Relaxed surfaces of BaAl2GeS6 (P1)

Miller indices refer to the conventional cell with roughly a = 6.2 Å, b = 6.3 Å, c = 6.4 Å, alpha = 99.5°, beta = 102.7°, gamma = 99.1°. A slab's termination, or an adsorbate's site, needn't be the most stable one. Unless it was free, the lattice is the bulk crystal's, which may come from another functional.

A (010) slab (6 Al, 3 Ba, 3 Ge and 18 S atoms), relaxed in r2SCAN with the first 14 atoms held:
30
Lattice="6.2355 0 0 1.3595 6.235 0 0 0 33.1344" pbc="T T F"
Al 1.044 1.023 12.362
S 1.103 3.125 13.122
S 3.554 6.096 13.956
Ba 4.213 2.603 14.698
S 6.543 5.651 15.553
Ge 1.04 0.056 15.854
S 1.071 2.2 16.404
S 3.485 4.911 17.214
Al 5.564 5.781 17.59
S 4.148 1.71 18.129
Al 6.269 2.306 18.418
S 6.328 4.407 19.178
S 1.184 1.144 20.013
Ba 3.202 3.885 20.754
S 4.522 4.809 7.893
Ba 4.993 1.311 9.086
S 1.279 4.362 9.453
Ge 3.421 4.957 9.715
S 1.98 0.91 10.286
S 4.42 3.681 11.289
Al 6.553 4.454 11.51
S 5.154 0.384 12.118
S 4.181 0.72 21.661
Ge 6.297 1.275 21.942
S 6.359 3.436 22.51
S 2.528 6.153 23.283
Al 3.253 0.778 23.749
Al 5.066 3.845 24.275
S 3.155 2.875 24.481
S 5.506 5.685 25.284

A (1-10) slab (6 Al, 3 Ba, 3 Ge and 18 S atoms), relaxed in r2SCAN with the first 10 atoms held:
30
Lattice="6.3815 0 0 2.3663 7.7476 0 0 0 29.4107" pbc="T T F"
Ge 2.837 0.873 12.662
S 6.32 6.713 12.873
S 2.925 5.168 13.342
S 6.207 3.378 13.903
Al 5.027 5.268 14.082
Al 1.891 3.729 14.682
S 2.781 1.627 14.76
Ba 6.054 0.182 15.382
S 4.946 6.247 16.121
S 1.773 4.657 16.748
Ge 4.172 4.754 7.819
S 5.28 2.801 8.166
S 1.933 1.241 8.582
Al 4.032 1.283 9.317
S 7.492 7.073 9.281
Al 3.222 7.508 9.855
S 4.109 5.41 9.99
Ba 7.264 3.899 10.555
S 3.928 2.287 11.39
S 0.747 0.68 12
Ge 3.859 4.878 17.46
S 4.864 2.898 17.802
S 1.547 1.302 17.949
Al 3.513 1.476 18.975
S 7.174 7.395 19.112
Al 0.585 0.061 19.505
S 3.782 5.651 19.585
Ba 7.109 4.134 19.689
S 2.844 2.227 21.05
S 0.979 1.296 21.39

A (110) slab (6 Al, 3 Ba, 3 Ge and 18 S atoms), relaxed in r2SCAN with the first 10 atoms held:
30
Lattice="6.3815 0 0 -0.2906 9.5261 0 0 0 26.9032" pbc="T T F"
S 1.542 5.43 11.773
S 0.415 8.82 12.498
Al 1.623 3.376 12.721
S 5.903 2.634 12.808
Ge 0.471 6.711 13.219
S 4.751 6.032 13.373
Ba 3.688 9.42 13.953
Al 4.869 3.952 14.268
S 2.803 3.168 14.607
S 1.588 6.891 15.13
S 3.078 0.834 7.967
S 1.881 4.177 8.712
S 0.617 7.459 8.958
Al 2.482 8.551 9.131
Ge 1.879 2.137 9.331
S 6.155 1.415 9.511
Ba 5.107 4.484 10.126
Al 5.912 8.842 10.315
S 3.916 7.861 10.632
S 2.905 2.076 11.375
S 0.458 0.585 15.726
S 5.716 4.01 16.386
Al 0.338 8.078 16.656
S 4.651 7.257 16.992
Ge 6.049 1.964 17.324
Ba 2.446 4.55 17.4
S 3.892 1.351 17.737
Al 3.343 8.726 17.902
S 1.498 7.774 18.563
S 0.825 2.39 19.038

A (01-2) slab (8 Al, 4 Ba, 4 Ge and 24 S atoms), relaxed in r2SCAN with the first 12 atoms held:
40
Lattice="6.2355 0 0 -2.8549 12.6565 0 0 0 27.8884" pbc="T T F"
Al 2.361 3.623 11.825
Ge -0.804 5.432 11.809
Ba 2.369 7.276 13.912
S 2.651 10.962 13.867
S -0.773 5.527 14.021
S -0.741 8.936 13.954
S 2.328 0.11 14.093
S 5.575 1.767 14.057
S 2.304 3.734 14.052
Al 4.425 3.63 14.706
Ge 4.421 0.008 14.793
Al -1.505 10.855 14.808
S -1.729 10.44 7.645
S 1.3 8.807 7.956
S 1.387 12.424 8.112
S 0.832 1.538 8.272
Ge 0.225 10.607 8.671
Al 3.184 9.3 8.927
Al 2.765 1.237 8.958
Ba 6.123 0.251 10.875
S 0.129 10.907 10.891
S 0.264 3.674 10.989
S 3.297 1.739 11.057
S 3.351 5.533 11.107
S 0.357 7.189 11.125
S 3.29 9.146 11.09
Al -0.798 9.029 11.702
Ba 1.403 1.882 16.549
S 1.789 5.573 16.461
S 1.808 8.989 16.904
S 4.453 0.071 17.035
S 4.509 3.572 17.037
S -1.511 11.054 17.044
Al 3.649 5.516 17.783
Al 0.597 10.77 17.775
Ge 1.09 7.108 17.876
S -1.059 7.107 18.336
S 2.386 6.421 19.569
Ba 3.653 9.538 19.56
S 0.586 10.471 19.928
